Relaxed structures from a DFT study of O on C's site at the antiphase boundary on (110) in SiC (F-43m)

They can include metastable forms and reference structures, such as a clean host or a free molecule. Learned potentials proposed many of the starting structures, and made any amorphous part.

A guest at one site (C175OSi176), relaxed in r2SCAN:
352
Lattice="6.1609 -8.7129 0 6.1609 8.7129 0 0 0 34.0665" pbc="T T T"
Si 4.624 -6.333 0.676
Si 7.701 -6.332 0.74
C 6.164 -5.245 0.686
Si 1.54 -1.973 0.678
Si 4.614 -1.965 0.673
Si 7.701 -1.969 0.673
Si 10.788 -1.965 0.673
C 3.071 -0.873 0.695
C 6.159 -0.881 0.68
C 9.244 -0.881 0.68
Si 4.617 2.379 0.676
Si 7.701 2.379 0.671
C 3.078 3.468 0.686
C 6.159 3.465 0.678
C 9.244 3.465 0.678
C 6.17 7.84 0.695
Si 3.086 -4.163 2.22
Si 6.156 -4.143 2.21
Si 9.247 -4.143 2.21
C 4.622 -3.069 2.188
C 7.701 -3.058 2.204
Si 6.158 0.209 2.223
Si 9.244 0.209 2.223
C 4.617 1.294 2.213
C 7.701 1.293 2.207
C 10.785 1.294 2.213
Si 6.155 4.55 2.22
C 4.62 5.644 2.188
C 7.701 5.627 2.2
Si 6.169 -8.497 2.254
Si 3.072 0.215 2.254
C 1.54 1.328 2.352
Si 4.637 -6.328 3.738
Si 1.54 -2.009 3.725
Si 4.637 -2 3.716
Si 7.701 -1.969 3.738
Si 10.765 -2 3.716
C 3.107 -0.948 3.746
Si 4.605 2.385 3.738
Si 7.701 2.379 3.739
C 6.135 7.765 3.746
C 6.119 -5.188 3.77
C 6.158 -0.887 3.773
C 9.244 -0.887 3.773
C 3.123 3.525 3.77
C 6.156 3.457 3.781
C 9.246 3.457 3.781
Si 7.701 -6.165 3.94
C 4.612 -3.054 5.249
O 1.54 0.586 5.221
C 4.629 5.659 5.249
Si 3.085 -4.154 5.326
Si 6.144 -4.12 5.334
Si 9.259 -4.12 5.334
C 7.701 -3.056 5.253
Si 3.12 0.024 5.327
Si 12.282 0.024 5.327
Si 6.145 0.203 5.327
Si 9.258 0.203 5.327
C 4.541 1.272 5.256
C 7.701 1.286 5.252
C 10.861 1.272 5.256
Si 6.157 4.559 5.326
C 7.701 5.633 5.251
Si 7.701 -6.174 6.565
Si 4.647 -6.334 6.78
Si 1.54 -2.026 6.79
Si 4.641 -2.012 6.791
Si 7.701 -1.979 6.779
Si 10.762 -2.012 6.791
Si 4.595 2.379 6.78
Si 7.701 2.371 6.776
C 6.139 -5.185 6.929
C 3.097 -0.951 6.935
C 6.158 -0.888 6.909
C 9.244 -0.888 6.909
C 3.102 3.527 6.929
C 6.156 3.456 6.9
C 9.246 3.456 6.9
C 6.145 7.762 6.935
C 6.158 -4.541 8.413
C 3.071 -0.192 8.37
C 6.158 -0.197 8.391
C 9.244 -0.197 8.391
Si 1.54 0.941 8.39
C 6.155 4.143 8.391
C 9.248 4.143 8.391
C 3.083 4.171 8.413
C 6.17 8.521 8.37
Si 4.623 -3.469 8.538
Si 7.701 -3.455 8.536
Si 4.615 0.895 8.518
Si 7.701 0.894 8.523
Si 10.787 0.895 8.518
Si 4.619 5.243 8.538
Si 7.701 5.226 8.53
Si 6.165 -5.655 9.965
C 4.611 -2.368 10.045
Si 3.071 -1.286 9.964
Si 6.158 -1.294 9.974
Si 9.245 -1.294 9.974
C 1.54 1.972 9.983
C 4.616 1.973 10.045
C 7.701 1.973 10.048
C 10.786 1.973 10.045
Si 3.076 3.058 9.965
Si 6.157 3.05 9.973
Si 9.245 3.05 9.973
C 4.63 6.344 10.045
C 7.701 6.331 10.04
Si 6.171 7.427 9.964
C 7.701 -2.37 10.052
C 6.161 -4.556 11.519
C 3.077 -0.199 11.518
C 6.159 -0.2 11.526
C 9.243 -0.2 11.526
Si 1.54 0.889 11.524
C 3.08 4.156 11.519
C 6.161 4.154 11.521
C 9.242 4.154 11.521
C 6.164 8.514 11.518
Si 4.619 -3.468 11.556
Si 7.701 -3.469 11.56
Si 4.618 0.885 11.559
Si 7.701 0.884 11.562
Si 10.784 0.885 11.559
Si 4.623 5.245 11.556
Si 7.701 5.242 11.556
Si 6.161 -5.648 13.071
C 4.62 -2.381 13.091
C 7.701 -2.381 13.094
Si 3.079 -1.292 13.071
Si 6.16 -1.294 13.077
Si 9.242 -1.294 13.077
C 1.54 1.977 13.07
C 4.62 1.975 13.091
C 7.701 1.975 13.093
C 10.782 1.975 13.091
Si 3.08 3.065 13.071
Si 6.16 3.062 13.075
Si 9.242 3.062 13.075
C 4.622 6.332 13.091
C 7.701 6.33 13.09
Si 6.163 7.421 13.072
C 6.161 -4.559 14.618
Si 4.62 -3.469 14.626
Si 7.701 -3.47 14.627
C 3.08 -0.202 14.616
C 6.161 -0.202 14.621
C 9.242 -0.202 14.621
Si 1.54 0.888 14.614
Si 4.62 0.887 14.626
Si 7.701 0.887 14.628
Si 10.782 0.887 14.626
C 3.08 4.154 14.618
C 6.161 4.154 14.619
C 9.241 4.154 14.619
Si 4.621 5.244 14.626
Si 7.701 5.243 14.626
C 6.162 8.511 14.616
Si 6.161 -5.649 16.162
C 4.62 -2.381 16.164
C 7.701 -2.382 16.165
Si 3.08 -1.292 16.162
Si 6.161 -1.293 16.165
Si 9.241 -1.293 16.165
C 1.54 1.975 16.157
C 4.621 1.975 16.164
C 7.701 1.975 16.165
C 10.782 1.975 16.164
Si 3.081 3.064 16.162
Si 6.161 3.064 16.164
Si 9.241 3.064 16.164
C 4.621 6.331 16.164
C 7.701 6.331 16.163
Si 6.161 7.421 16.162
C 6.161 -4.56 17.708
Si 4.621 -3.47 17.702
Si 7.701 -3.47 17.702
C 3.08 -0.203 17.708
C 6.161 -0.203 17.71
C 9.241 -0.203 17.71
Si 1.54 0.887 17.698
Si 4.621 0.887 17.702
Si 7.701 0.886 17.703
Si 10.782 0.887 17.702
C 3.08 4.153 17.708
C 6.161 4.153 17.709
C 9.241 4.153 17.709
Si 4.621 5.243 17.702
Si 7.701 5.243 17.702
C 6.161 8.51 17.708
C 4.621 -2.383 19.237
C 7.701 -2.383 19.238
C 1.54 1.974 19.235
C 4.621 1.974 19.237
C 7.701 1.974 19.238
C 10.782 1.974 19.237
C 4.621 6.33 19.237
C 7.701 6.331 19.237
Si 6.161 -5.651 19.253
Si 3.08 -1.294 19.253
Si 6.161 -1.295 19.254
Si 9.241 -1.295 19.254
Si 3.081 3.062 19.253
Si 6.161 3.062 19.254
Si 9.241 3.062 19.254
Si 6.161 7.419 19.253
C 6.161 -4.559 20.807
Si 4.621 -3.471 20.772
Si 7.701 -3.472 20.772
C 3.08 -0.202 20.807
C 6.161 -0.202 20.808
C 9.241 -0.202 20.808
Si 1.54 0.885 20.771
Si 4.621 0.885 20.772
Si 7.701 0.885 20.772
Si 10.782 0.885 20.772
C 3.08 4.154 20.807
C 6.161 4.154 20.807
C 9.241 4.154 20.807
Si 4.621 5.241 20.772
Si 7.701 5.242 20.771
C 6.161 8.511 20.807
C 4.621 -2.381 22.286
C 7.701 -2.381 22.286
C 1.54 1.976 22.286
C 4.621 1.976 22.286
C 7.701 1.976 22.286
C 10.782 1.976 22.286
C 4.621 6.332 22.286
C 7.701 6.332 22.286
Si 6.161 -5.655 22.361
Si 3.08 -1.298 22.361
Si 6.161 -1.299 22.361
Si 9.241 -1.299 22.361
Si 3.081 3.058 22.361
Si 6.161 3.058 22.361
Si 9.241 3.058 22.361
Si 6.161 7.414 22.361
Si 4.621 -3.462 23.812
Si 7.701 -3.462 23.812
Si 1.54 0.895 23.813
Si 4.621 0.895 23.812
Si 7.701 0.895 23.812
Si 10.782 0.895 23.812
Si 4.621 5.251 23.812
Si 7.701 5.251 23.812
C 6.161 -4.556 23.943
C 3.081 -0.199 23.942
C 6.161 -0.199 23.942
C 9.241 -0.199 23.942
C 3.08 4.157 23.943
C 6.161 4.157 23.942
C 9.241 4.157 23.942
C 6.161 8.514 23.942
C 6.161 -5.243 25.43
C 3.08 -0.886 25.43
C 6.161 -0.887 25.429
C 9.241 -0.887 25.429
C 3.081 3.469 25.43
C 6.161 3.47 25.429
C 9.241 3.47 25.429
C 6.161 7.827 25.43
Si 4.621 -6.337 25.56
Si 7.701 -6.337 25.562
Si 1.54 -1.98 25.56
Si 4.621 -1.98 25.56
Si 7.701 -1.981 25.56
Si 10.782 -1.98 25.56
Si 4.621 2.376 25.56
Si 7.701 2.376 25.559
Si 6.161 -8.5 27.013
Si 3.08 -4.143 27.011
Si 6.161 -4.144 27.012
Si 9.241 -4.144 27.012
Si 3.08 0.213 27.013
Si 6.161 0.213 27.01
Si 9.241 0.213 27.01
Si 6.161 4.569 27.011
C 4.621 -3.062 27.085
C 7.701 -3.062 27.085
C 1.54 1.295 27.09
C 4.621 1.295 27.085
C 7.701 1.295 27.084
C 10.782 1.295 27.085
C 4.621 5.651 27.085
C 7.701 5.652 27.085
Si 4.621 -6.327 28.6
Si 7.701 -6.327 28.607
C 6.161 -5.24 28.566
Si 1.54 -1.97 28.6
Si 4.621 -1.971 28.6
Si 7.701 -1.971 28.599
Si 10.782 -1.971 28.6
C 3.08 -0.883 28.566
C 6.161 -0.884 28.563
C 9.241 -0.884 28.563
Si 4.621 2.385 28.6
Si 7.701 2.385 28.598
C 3.081 3.473 28.566
C 6.161 3.473 28.563
C 9.241 3.473 28.563
C 6.161 7.83 28.566
Si 6.161 -8.504 30.122
Si 3.08 -4.148 30.116
Si 6.161 -4.148 30.119
Si 9.241 -4.148 30.119
C 4.62 -3.06 30.133
C 7.701 -3.06 30.133
Si 3.08 0.209 30.122
Si 6.161 0.208 30.116
Si 9.242 0.208 30.116
C 1.54 1.298 30.147
C 4.621 1.297 30.134
C 7.701 1.296 30.131
C 10.782 1.297 30.134
Si 6.161 4.565 30.116
C 4.621 5.653 30.133
C 7.701 5.653 30.134
Si 4.621 -6.329 31.669
Si 7.701 -6.328 31.689
C 6.161 -5.239 31.665
Si 1.54 -1.972 31.67
Si 4.62 -1.972 31.668
Si 7.701 -1.973 31.667
Si 10.783 -1.972 31.668
C 3.079 -0.881 31.666
C 6.161 -0.883 31.659
C 9.242 -0.883 31.659
Si 4.62 2.383 31.669
Si 7.701 2.384 31.666
C 3.081 3.474 31.665
C 6.161 3.473 31.66
C 9.242 3.473 31.66
C 6.162 7.831 31.666
Si 6.165 -8.504 33.215
Si 3.081 -4.151 33.204
Si 6.163 -4.151 33.209
Si 9.24 -4.151 33.209
C 4.619 -3.059 33.206
C 7.701 -3.06 33.205
Si 3.076 0.209 33.215
Si 6.16 0.207 33.202
Si 9.243 0.207 33.202
C 1.54 1.299 33.242
C 4.619 1.294 33.205
C 7.701 1.294 33.201
C 10.784 1.294 33.205
Si 6.161 4.562 33.204
C 4.622 5.653 33.206
C 7.701 5.651 33.206

A guest at one site (C175OSi176), relaxed in r2SCAN:
352
Lattice="6.1609 -8.7129 0 6.1609 8.7129 0 0 0 34.0665" pbc="T T T"
C 6.16 -5.243 0.633
Si 4.619 -1.945 0.649
Si 7.701 -1.945 0.649
Si 4.621 -6.321 0.666
Si 7.699 -6.321 0.666
Si 1.538 -1.964 0.671
Si 10.782 -1.964 0.671
C 3.068 -0.857 0.676
C 6.16 -0.86 0.673
C 9.252 -0.857 0.676
Si 4.621 2.392 0.667
Si 7.699 2.392 0.667
C 3.075 3.483 0.68
C 6.16 3.481 0.678
C 9.244 3.483 0.68
C 6.16 7.841 0.684
Si 6.16 -3.93 1.911
Si 6.16 -8.503 2.224
Si 3.078 -4.139 2.222
Si 9.242 -4.139 2.222
C 4.59 -3.027 2.194
C 7.729 -3.027 2.194
Si 3.08 0.222 2.232
Si 6.16 0.22 2.216
Si 9.24 0.222 2.232
C 1.519 1.324 2.223
C 4.617 1.305 2.206
C 7.703 1.305 2.206
C 10.801 1.324 2.223
Si 6.16 4.57 2.218
C 4.619 5.655 2.207
C 7.701 5.655 2.207
Si 1.543 -1.977 3.74
Si 4.618 -1.972 3.738
Si 7.702 -1.972 3.738
Si 10.777 -1.977 3.74
Si 4.613 2.379 3.74
Si 7.707 2.379 3.74
Si 4.567 -6.384 3.776
Si 7.752 -6.384 3.776
C 3.08 -0.884 3.778
C 6.16 -0.886 3.772
C 9.24 -0.884 3.778
C 3.05 3.477 3.779
C 6.16 3.473 3.776
C 9.27 3.477 3.779
C 6.16 7.827 3.78
O 6.16 -5.404 4.038
C 4.635 -3.092 5.236
C 7.685 -3.092 5.236
Si 6.16 -8.52 5.345
Si 3.077 -4.146 5.331
Si 9.242 -4.146 5.331
Si 3.088 0.201 5.332
Si 6.16 0.212 5.329
Si 9.232 0.201 5.332
C 1.537 1.277 5.275
C 4.618 1.292 5.254
C 7.701 1.292 5.254
C 10.782 1.277 5.275
Si 6.16 4.564 5.332
C 4.618 5.644 5.253
C 7.702 5.644 5.253
Si 6.16 -4.129 5.423
Si 4.615 -6.355 6.8
Si 7.705 -6.355 6.8
Si 1.541 -1.997 6.784
Si 4.632 -2.002 6.78
Si 7.688 -2.002 6.78
Si 10.779 -1.997 6.784
Si 4.621 2.366 6.783
Si 7.698 2.366 6.783
C 6.16 -5.26 6.931
C 3.085 -0.908 6.908
C 6.16 -0.893 6.903
C 9.235 -0.908 6.908
C 3.078 3.46 6.911
C 6.16 3.463 6.911
C 9.242 3.46 6.911
C 6.16 7.81 6.916
C 6.16 -4.575 8.414
C 3.083 -0.22 8.396
C 6.16 -0.213 8.394
C 9.236 -0.22 8.396
C 3.078 4.143 8.399
C 6.16 4.146 8.399
C 9.241 4.143 8.399
C 6.16 8.498 8.401
Si 4.62 -3.478 8.533
Si 7.699 -3.478 8.533
Si 1.542 0.874 8.535
Si 4.619 0.881 8.526
Si 7.701 0.881 8.526
Si 10.777 0.874 8.535
Si 4.618 5.238 8.53
Si 7.701 5.238 8.53
Si 6.16 -5.677 9.99
Si 3.08 -1.315 9.979
Si 6.16 -1.313 9.978
Si 9.239 -1.315 9.979
Si 3.08 3.041 9.979
Si 6.16 3.043 9.979
Si 9.24 3.041 9.979
Si 6.16 7.398 9.983
C 4.621 -2.395 10.052
C 7.699 -2.395 10.052
C 1.54 1.958 10.056
C 4.62 1.961 10.051
C 7.7 1.961 10.051
C 10.779 1.958 10.056
C 4.619 6.318 10.054
C 7.7 6.318 10.054
C 6.16 -4.574 11.533
C 3.08 -0.217 11.529
C 6.16 -0.216 11.528
C 9.239 -0.217 11.529
C 3.079 4.14 11.529
C 6.16 4.14 11.529
C 9.241 4.14 11.529
C 6.16 8.496 11.532
Si 4.62 -3.486 11.567
Si 7.699 -3.486 11.567
Si 1.54 0.869 11.57
Si 4.62 0.871 11.566
Si 7.7 0.871 11.566
Si 10.78 0.869 11.57
Si 4.62 5.227 11.567
Si 7.7 5.227 11.567
Si 6.16 -5.665 13.085
C 4.62 -2.396 13.098
C 7.7 -2.396 13.098
Si 3.08 -1.308 13.083
Si 6.16 -1.308 13.082
Si 9.24 -1.308 13.083
C 1.54 1.961 13.1
C 4.62 1.961 13.098
C 7.7 1.961 13.098
C 10.78 1.961 13.1
Si 3.079 3.049 13.083
Si 6.16 3.049 13.082
Si 9.24 3.049 13.083
C 4.619 6.317 13.099
C 7.7 6.317 13.099
Si 6.16 7.404 13.084
C 6.16 -4.571 14.626
Si 4.62 -3.482 14.633
Si 7.7 -3.482 14.633
C 3.08 -0.215 14.625
C 6.16 -0.214 14.624
C 9.24 -0.215 14.625
Si 1.539 0.875 14.634
Si 4.62 0.875 14.633
Si 7.7 0.875 14.633
Si 10.78 0.875 14.634
C 3.079 4.142 14.625
C 6.16 4.142 14.625
C 9.24 4.142 14.625
Si 4.619 5.231 14.633
Si 7.7 5.231 14.633
C 6.16 8.498 14.626
Si 6.16 -5.659 16.171
C 4.62 -2.391 16.169
C 7.7 -2.391 16.169
Si 3.08 -1.303 16.17
Si 6.16 -1.303 16.169
Si 9.24 -1.303 16.17
C 1.539 1.965 16.169
C 4.62 1.965 16.168
C 7.7 1.965 16.168
C 10.781 1.965 16.169
Si 3.079 3.054 16.17
Si 6.16 3.054 16.17
Si 9.24 3.054 16.17
C 4.62 6.321 16.169
C 7.7 6.321 16.169
Si 6.16 7.41 16.17
C 6.16 -4.567 17.713
Si 4.62 -3.478 17.706
Si 7.7 -3.478 17.706
C 3.079 -0.211 17.712
C 6.16 -0.211 17.712
C 9.24 -0.211 17.712
Si 1.539 0.879 17.707
Si 4.62 0.879 17.706
Si 7.7 0.879 17.706
Si 10.781 0.879 17.707
C 3.079 4.146 17.712
C 6.16 4.146 17.712
C 9.24 4.146 17.712
Si 4.62 5.235 17.707
Si 7.7 5.235 17.707
C 6.16 8.502 17.713
C 4.62 -2.388 19.239
C 7.7 -2.388 19.239
C 1.539 1.969 19.239
C 4.62 1.969 19.239
C 7.7 1.969 19.239
C 10.781 1.969 19.239
C 4.62 6.325 19.239
C 7.7 6.325 19.239
Si 6.16 -5.657 19.257
Si 3.079 -1.3 19.257
Si 6.16 -1.3 19.256
Si 9.24 -1.3 19.257
Si 3.079 3.056 19.257
Si 6.16 3.056 19.257
Si 9.24 3.056 19.257
Si 6.16 7.413 19.257
C 6.16 -4.562 20.807
Si 4.62 -3.475 20.773
Si 7.7 -3.475 20.773
C 3.079 -0.205 20.808
C 6.16 -0.205 20.807
C 9.24 -0.205 20.808
Si 1.539 0.882 20.773
Si 4.62 0.882 20.773
Si 7.7 0.882 20.773
Si 10.781 0.882 20.773
C 3.079 4.151 20.808
C 6.16 4.151 20.808
C 9.24 4.151 20.808
Si 4.62 5.238 20.773
Si 7.7 5.238 20.773
C 6.16 8.508 20.808
C 4.62 -2.381 22.284
C 7.7 -2.381 22.284
C 1.539 1.975 22.285
C 4.62 1.975 22.285
C 7.7 1.975 22.285
C 10.781 1.975 22.285
C 4.62 6.331 22.285
C 7.7 6.331 22.285
Si 6.16 -5.656 22.36
Si 3.079 -1.3 22.36
Si 6.16 -1.3 22.36
Si 9.24 -1.3 22.36
Si 3.079 3.057 22.36
Si 6.16 3.057 22.36
Si 9.24 3.057 22.36
Si 6.16 7.413 22.361
Si 4.62 -3.46 23.809
Si 7.7 -3.46 23.809
Si 1.539 0.896 23.81
Si 4.62 0.896 23.81
Si 7.7 0.896 23.81
Si 10.781 0.896 23.81
Si 4.62 5.252 23.811
Si 7.7 5.252 23.811
C 6.16 -4.554 23.938
C 3.079 -0.198 23.939
C 6.16 -0.198 23.939
C 9.24 -0.198 23.939
C 3.079 4.159 23.939
C 6.16 4.159 23.94
C 9.24 4.159 23.939
C 6.16 8.515 23.94
C 6.16 -5.239 25.424
C 3.079 -0.883 25.426
C 6.16 -0.883 25.425
C 9.24 -0.883 25.426
C 3.079 3.473 25.426
C 6.16 3.473 25.426
C 9.24 3.473 25.426
C 6.16 7.829 25.427
Si 4.62 -6.333 25.556
Si 7.7 -6.333 25.556
Si 1.539 -1.977 25.557
Si 4.62 -1.976 25.555
Si 7.7 -1.976 25.555
Si 10.78 -1.977 25.557
Si 4.62 2.38 25.556
Si 7.7 2.38 25.556
Si 6.16 -8.494 27.007
Si 3.08 -4.138 27.006
Si 6.16 -4.137 27.002
Si 9.24 -4.138 27.006
Si 3.079 0.219 27.006
Si 6.16 0.22 27.005
Si 9.241 0.219 27.006
Si 6.16 4.575 27.007
C 4.619 -3.055 27.078
C 7.7 -3.055 27.078
C 1.539 1.3 27.08
C 4.619 1.301 27.08
C 7.7 1.301 27.08
C 10.781 1.3 27.08
C 4.62 5.657 27.082
C 7.7 5.657 27.082
Si 4.621 -6.319 28.593
Si 7.699 -6.319 28.593
C 6.16 -5.231 28.551
Si 1.539 -1.963 28.594
Si 4.62 -1.961 28.59
Si 7.7 -1.961 28.59
Si 10.781 -1.963 28.594
C 3.079 -0.875 28.557
C 6.16 -0.875 28.556
C 9.241 -0.875 28.557
Si 4.62 2.394 28.593
Si 7.7 2.394 28.593
C 3.079 3.481 28.558
C 6.16 3.481 28.559
C 9.241 3.481 28.558
C 6.16 7.837 28.56
Si 6.16 -8.494 30.112
Si 3.08 -4.137 30.11
Si 6.16 -4.135 30.098
Si 9.24 -4.137 30.11
C 4.62 -3.048 30.122
C 7.7 -3.048 30.122
Si 3.078 0.22 30.11
Si 6.16 0.219 30.108
Si 9.241 0.22 30.11
C 1.538 1.307 30.127
C 4.62 1.307 30.126
C 7.7 1.307 30.126
C 10.782 1.307 30.127
Si 6.16 4.575 30.111
C 4.62 5.663 30.128
C 7.7 5.663 30.128
C 6.16 -5.223 31.638
Si 4.62 -6.314 31.657
Si 7.699 -6.314 31.657
Si 1.54 -1.961 31.662
Si 4.616 -1.957 31.652
Si 7.704 -1.957 31.652
Si 10.78 -1.961 31.662
C 3.077 -0.869 31.653
C 6.16 -0.87 31.653
C 9.243 -0.869 31.653
Si 4.618 2.396 31.659
Si 7.702 2.396 31.659
C 3.079 3.485 31.654
C 6.16 3.485 31.656
C 9.241 3.485 31.654
C 6.16 7.842 31.659
Si 6.16 -8.491 33.204
Si 3.078 -4.136 33.194
Si 6.16 -4.12 33.173
Si 9.242 -4.136 33.194
C 4.612 -3.043 33.189
C 7.707 -3.043 33.189
Si 3.075 0.226 33.192
Si 6.16 0.227 33.195
Si 9.244 0.226 33.192
C 1.537 1.311 33.199
C 4.617 1.309 33.197
C 7.703 1.309 33.197
C 10.783 1.311 33.199
Si 6.16 4.575 33.201
C 4.62 5.664 33.202
C 7.699 5.664 33.202
